Relaxed point defects in Sc2GeO5 (C2/c)

Each is one defect in a periodic cell, named by the atoms that it adds and removes. Nearby atoms may have rearranged, and its site needn't be the most stable one. Unless it was free, the lattice is the bulk crystal's, which may come from another functional.

Ca in place of one Sc atom (CaGe12O60Sc23, charge +2, atomic moments summing to 0.9 μB), loosely relaxed in HSE06:
96
Lattice="0 10.491 0 -0.6483 0 10.6351 10.9181 0 0.0017" pbc="T T T"
Ge 7.272 1.114 0.406
O 5.778 2.019 0.438
Ge 1.856 6.383 0.477
Sc 3.75 1.562 0.644
Sc 9.056 6.715 0.577
O 1.785 2.153 0.746
Sc 5.282 6.721 0.72
O 0.328 7.345 0.651
Sc 10.784 1.47 0.819
O 7.205 7.355 0.76
O 8.729 1.906 0.989
O 8.939 4.714 1.106
O 1.561 4.819 1.189
O 5.557 4.761 1.173
O 3.25 7.152 1.15
O 0.052 9.972 1.209
O 3.471 10.022 1.191
O 7.125 10.016 1.168
Ge 0 8.478 2.095
O 3.828 2.88 2.251
O 9.283 7.93 2.314
O 10.765 2.619 2.491
Sc 1.803 3.351 2.599
Ge 5.31 3.755 2.618
O 5.324 7.751 2.641
Sc 7.229 8.552 2.585
Sc 8.79 3.312 2.657
Sc 3.46 8.614 2.734
O 6.757 2.799 2.895
O 1.351 8.226 3.127
O 8.997 4.798 4.03
O 2.01 1.894 4.074
O 1.658 4.778 4.131
O 5.089 4.757 4.062
O 3.644 10.034 4.132
O 7.243 9.968 4.102
O 7.347 7.129 4.19
Ca -0.101 1.493 4.402
O 8.751 2.185 4.397
O 3.386 7.392 4.518
Sc 6.871 1.553 4.597
Sc 5.315 6.712 4.565
Sc 1.471 6.782 4.701
Ge 3.387 1.152 4.82
O 4.862 2.071 4.774
Ge 8.788 6.352 4.806
O 10.299 7.28 4.791
Ge 1.459 4.115 5.793
O 5.455 8.435 5.815
Ge 6.951 9.335 5.753
O -0.026 3.213 5.866
Sc 8.855 3.654 5.862
O 9.855 0.209 6.043
Sc 4.974 3.776 6.017
Sc 3.438 8.959 5.975
O 6.889 3.104 6.076
O 1.454 8.365 6.146
Sc 10.397 8.681 6.244
O 2.927 3.355 6.381
O 8.34 8.498 6.443
O 6.719 0.434 6.465
O 3.103 0.508 6.474
O 1.334 5.719 6.544
O 5.197 5.749 6.513
O 8.611 5.7 6.463
O -0.155 0.293 7.019
O 8.885 2.378 7.555
O 3.513 7.701 7.661
Sc 6.834 1.903 7.845
O 4.956 2.758 7.941
Sc 3.056 1.946 7.991
Ge 4.964 6.739 7.957
Sc 8.416 7.067 8.007
Sc 1.539 7.153 7.951
O 10.425 7.846 8.036
O 1.022 2.519 8.311
O 6.446 7.622 8.319
Ge 10.309 1.915 8.405
O 3.16 0.474 9.401
O 6.791 0.458 9.38
O 8.697 5.644 9.399
O 4.701 5.749 9.399
O 10.156 0.532 9.481
O 7.009 3.342 9.453
O 1.349 5.77 9.464
O 1.528 8.6 9.573
O 3.077 3.139 9.821
O 8.509 8.316 9.826
Sc -0.525 9.059 9.757
O 9.975 3.124 9.913
Sc 4.991 3.773 9.864
Sc 6.529 8.943 9.94
Sc 1.2 3.724 10.008
Ge 8.447 4.049 10.108
O 4.49 8.469 10.131
Ge 2.999 9.388 10.161

Ca in place of one Sc atom (CaGe12O60Sc23, charge +1), loosely relaxed in HSE06:
96
Lattice="0 10.491 0 -0.6483 0 10.6351 10.9181 0 0.0017" pbc="T T T"
Ge 7.267 1.115 0.429
O 5.773 2.022 0.445
Ge 1.853 6.359 0.464
Sc 3.741 1.573 0.639
Sc 9.044 6.707 0.594
Sc 10.773 1.499 0.739
O 1.788 2.135 0.748
Sc 5.273 6.715 0.741
O 0.327 7.328 0.666
O 7.193 7.359 0.782
O 8.72 1.903 1.008
O 8.911 4.724 1.126
O 1.564 4.793 1.175
O 5.547 4.756 1.191
O 3.236 7.13 1.168
O 0.042 9.97 1.162
O 3.462 10.023 1.196
O 7.104 10.019 1.193
Ge -0.007 8.497 2.08
O 3.827 2.865 2.267
O 9.281 7.944 2.318
O -0.149 2.576 2.49
Sc 1.781 3.327 2.593
Ge 5.311 3.742 2.636
Sc 7.227 8.553 2.608
Sc 8.821 3.317 2.673
O 5.311 7.764 2.655
Sc 3.438 8.613 2.737
O 6.766 2.797 2.91
O 1.331 8.256 3.128
O 9.035 4.822 4.047
O 2.012 1.93 4.126
O 1.649 4.793 4.115
O 5.093 4.757 4.077
O 3.611 10.047 4.124
O 7.227 9.974 4.123
O 7.34 7.109 4.182
O 8.763 2.232 4.411
Ca -0.099 1.445 4.475
O 3.37 7.399 4.52
Sc 6.904 1.565 4.627
Sc 5.305 6.721 4.574
Sc 1.439 6.812 4.713
Ge 3.398 1.163 4.829
O 4.88 2.076 4.778
Ge 8.793 6.373 4.831
O 10.288 7.319 4.817
Ge 1.484 4.122 5.774
O 5.447 8.447 5.813
Ge 6.953 9.347 5.781
O 9.701 0.138 5.871
O -0.011 3.243 5.89
Sc 8.878 3.669 5.885
Sc 4.994 3.776 6.038
Sc 3.426 8.966 5.979
O 6.91 3.112 6.105
O 1.451 8.372 6.156
Sc 10.373 8.795 6.246
O 2.946 3.375 6.394
O 8.308 8.439 6.438
O 6.701 0.441 6.495
O 3.159 0.511 6.485
O 1.35 5.726 6.533
O 8.615 5.698 6.48
O 5.19 5.757 6.527
O -0.024 0.417 6.706
O 8.937 2.375 7.573
O 3.503 7.709 7.67
Sc 6.884 1.915 7.874
Sc 1.512 7.169 7.936
Sc 3.074 1.946 7.999
O 4.977 2.757 7.954
Ge 4.952 6.744 7.973
Sc 8.424 7.074 8.022
O 10.417 7.892 8.037
Ge -0.492 1.635 8.064
O 1.04 2.441 8.297
O 6.437 7.624 8.337
O 3.173 0.462 9.402
O 6.794 0.456 9.404
O 10.185 0.5 9.395
O 4.682 5.749 9.412
O 8.698 5.653 9.421
O 1.317 5.759 9.445
O 7.019 3.361 9.464
O 1.529 8.583 9.591
O 3.061 3.136 9.815
O 8.498 8.315 9.842
Sc -0.529 9.053 9.764
Sc 4.989 3.771 9.87
O 9.985 3.14 9.995
Sc 1.125 3.682 9.971
Sc 6.524 8.938 9.96
Ge 8.481 4.039 10.128
O 4.483 8.46 10.148
Ge 2.994 9.384 10.169

Ca in place of one Sc atom (CaGe12O60Sc23, charge -1), loosely relaxed in HSE06:
96
Lattice="0 10.491 0 -0.6483 0 10.6351 10.9181 0 0.0017" pbc="T T T"
Ge 1.798 6.378 0.449
Ge 7.256 1.119 0.458
O 5.765 2.035 0.477
O 0.297 7.281 0.49
Sc 9.173 6.781 0.638
Sc 3.727 1.567 0.65
Sc 5.295 6.721 0.733
Sc 10.759 1.485 0.78
O 1.785 2.127 0.783
O 7.221 7.37 0.782
O 8.703 1.872 1.087
O 3.254 7.135 1.076
O 1.623 4.793 1.191
O 5.528 4.753 1.202
O 8.905 4.764 1.179
O 3.478 10.012 1.198
O 7.068 10.017 1.201
O 0.042 9.97 1.253
O 3.828 2.84 2.297
O 9.261 7.988 2.327
O 10.761 2.595 2.551
Sc 1.76 3.328 2.607
Ge 5.303 3.739 2.645
O 5.298 7.727 2.649
Sc 7.232 8.542 2.603
Sc 8.838 3.307 2.712
Sc 3.368 8.549 2.701
Ge 10.74 8.908 2.665
O 6.766 2.808 2.94
O 1.332 8.016 2.951
O 1.658 4.777 4.129
O 5.083 4.752 4.088
O 8.96 4.785 4.102
O 10.453 9.802 4.135
O 3.545 10.028 4.097
O 7.112 10.002 4.103
O 2.006 1.969 4.179
O 7.34 7.133 4.224
O 8.747 2.201 4.505
O 3.377 7.386 4.513
Ca -0.107 1.417 4.609
Sc 6.879 1.573 4.648
Sc 5.3 6.725 4.569
Sc 1.419 6.8 4.668
Ge 3.38 1.14 4.825
O 4.859 2.068 4.806
O 10.307 7.208 4.85
Ge 8.784 6.358 4.859
Ge 1.479 4.143 5.799
O 5.439 8.455 5.82
Ge 6.933 9.371 5.769
O -0.031 3.307 5.95
Sc 8.863 3.674 5.965
Sc 3.401 8.951 5.968
O 6.888 3.128 6.143
Sc 4.973 3.777 6.065
O 1.458 8.373 6.115
Sc 10.42 8.993 6.067
O 2.933 3.393 6.442
O 8.37 8.599 6.411
O 3.167 0.503 6.491
O 6.738 0.466 6.514
O 1.371 5.748 6.533
O 8.562 5.726 6.518
O 5.183 5.763 6.527
O -0.268 0.383 6.697
O 8.937 2.403 7.668
O 3.5 7.709 7.663
Sc 6.898 1.938 7.917
Sc 1.447 7.201 7.926
Ge 10.416 1.496 8.03
Sc 3.036 1.943 8.016
O 4.968 2.759 7.978
Ge 4.97 6.774 7.968
Sc 8.504 7.172 8.017
O 10.428 7.969 7.997
O 0.998 2.392 8.337
O 6.455 7.675 8.295
O 3.213 0.469 9.42
O 6.79 0.477 9.429
O 1.346 5.738 9.424
O 8.663 5.701 9.412
O 4.746 5.754 9.404
O 10.176 0.51 9.49
O 7.017 3.367 9.53
O 1.554 8.631 9.546
O 3.045 3.129 9.828
O 8.494 8.361 9.834
Sc 4.975 3.772 9.879
Sc -0.498 9.024 9.895
Sc 1.088 3.688 9.975
Sc 6.545 8.936 9.969
O 9.969 3.209 10.123
O 4.506 8.458 10.128
Ge 8.472 4.113 10.163
Ge 3.015 9.377 10.169

Ca in place of one Sc atom (CaGe12O60Sc23, atomic moments summing to 0.9 μB), loosely relaxed in HSE06:
96
Lattice="0 10.491 0 -0.6483 0 10.6351 10.9181 0 0.0017" pbc="T T T"
Ge 1.798 6.399 0.449
Ge 7.251 1.122 0.472
O 5.75 2.029 0.468
O 0.289 7.282 0.498
Sc 3.714 1.562 0.636
Sc 9.163 6.78 0.645
Sc 5.292 6.72 0.732
Sc 10.753 1.484 0.79
O 1.776 2.144 0.766
O 7.214 7.367 0.784
O 8.702 1.88 1.092
O 3.256 7.14 1.077
O 5.514 4.741 1.196
O 1.631 4.8 1.181
O 8.917 4.756 1.194
O 0.031 9.973 1.249
O 3.472 10.019 1.186
O 7.063 10.021 1.209
O 3.828 2.822 2.298
O 9.257 7.978 2.331
O -0.144 2.579 2.562
Sc 1.768 3.323 2.593
Ge 5.305 3.727 2.642
O 5.295 7.731 2.648
Sc 7.231 8.538 2.604
Sc 8.851 3.311 2.727
Sc 3.365 8.554 2.694
Ge 10.733 8.904 2.655
O 1.326 8.016 2.941
O 6.782 2.815 2.95
O 5.07 4.745 4.082
O 1.602 4.767 4.131
O 10.448 9.793 4.13
O 3.505 10.047 4.079
O 7.122 10 4.108
O 2.012 2.045 4.246
O 9.03 4.762 4.155
O 7.338 7.098 4.209
O 8.786 2.214 4.545
O 3.369 7.39 4.505
Ca -0.088 1.377 4.595
Sc 6.904 1.56 4.645
Sc 5.293 6.728 4.56
Sc 1.409 6.826 4.661
Ge 3.391 1.154 4.814
O 4.884 2.059 4.804
Ge 8.781 6.352 4.871
O 10.303 7.2 4.861
Ge 1.589 4.168 5.8
O 5.431 8.463 5.801
Ge 6.931 9.365 5.772
Sc 8.813 3.677 6.002
Sc 5.01 3.794 6.047
Sc 3.394 8.951 5.957
O 0.082 3.26 6.145
O 1.449 8.378 6.112
Sc 10.402 8.968 6.059
O 6.898 3.129 6.15
O 8.36 8.571 6.404
O 3.177 0.509 6.478
O 6.75 0.462 6.516
O 3.002 3.409 6.465
O 8.55 5.716 6.53
O 1.411 5.753 6.528
O 5.186 5.77 6.523
O -0.303 0.371 6.674
O 8.91 2.398 7.674
O 3.498 7.722 7.66
Sc 6.88 1.914 7.936
Sc 1.451 7.214 7.924
Ge 10.349 1.449 8.011
Sc 3.098 1.931 7.996
O 4.979 2.737 7.982
Ge 4.963 6.779 7.966
Sc 8.491 7.169 8.031
O 10.423 7.967 7.997
O 0.91 2.497 8.125
O 6.446 7.68 8.296
O 3.162 0.465 9.399
O 6.799 0.477 9.444
O 1.332 5.746 9.426
O 8.655 5.694 9.425
O 4.731 5.752 9.398
O 10.251 0.52 9.496
O 7.003 3.366 9.537
O 1.548 8.608 9.558
O 3.004 3.113 9.778
O 8.491 8.363 9.836
Sc 4.962 3.776 9.88
Sc -0.5 9.004 9.901
Sc 1.066 3.729 9.991
Sc 6.541 8.931 9.977
O 9.966 3.202 10.11
O 4.502 8.463 10.127
Ge 8.462 4.106 10.173
Ge 3.006 9.37 10.163
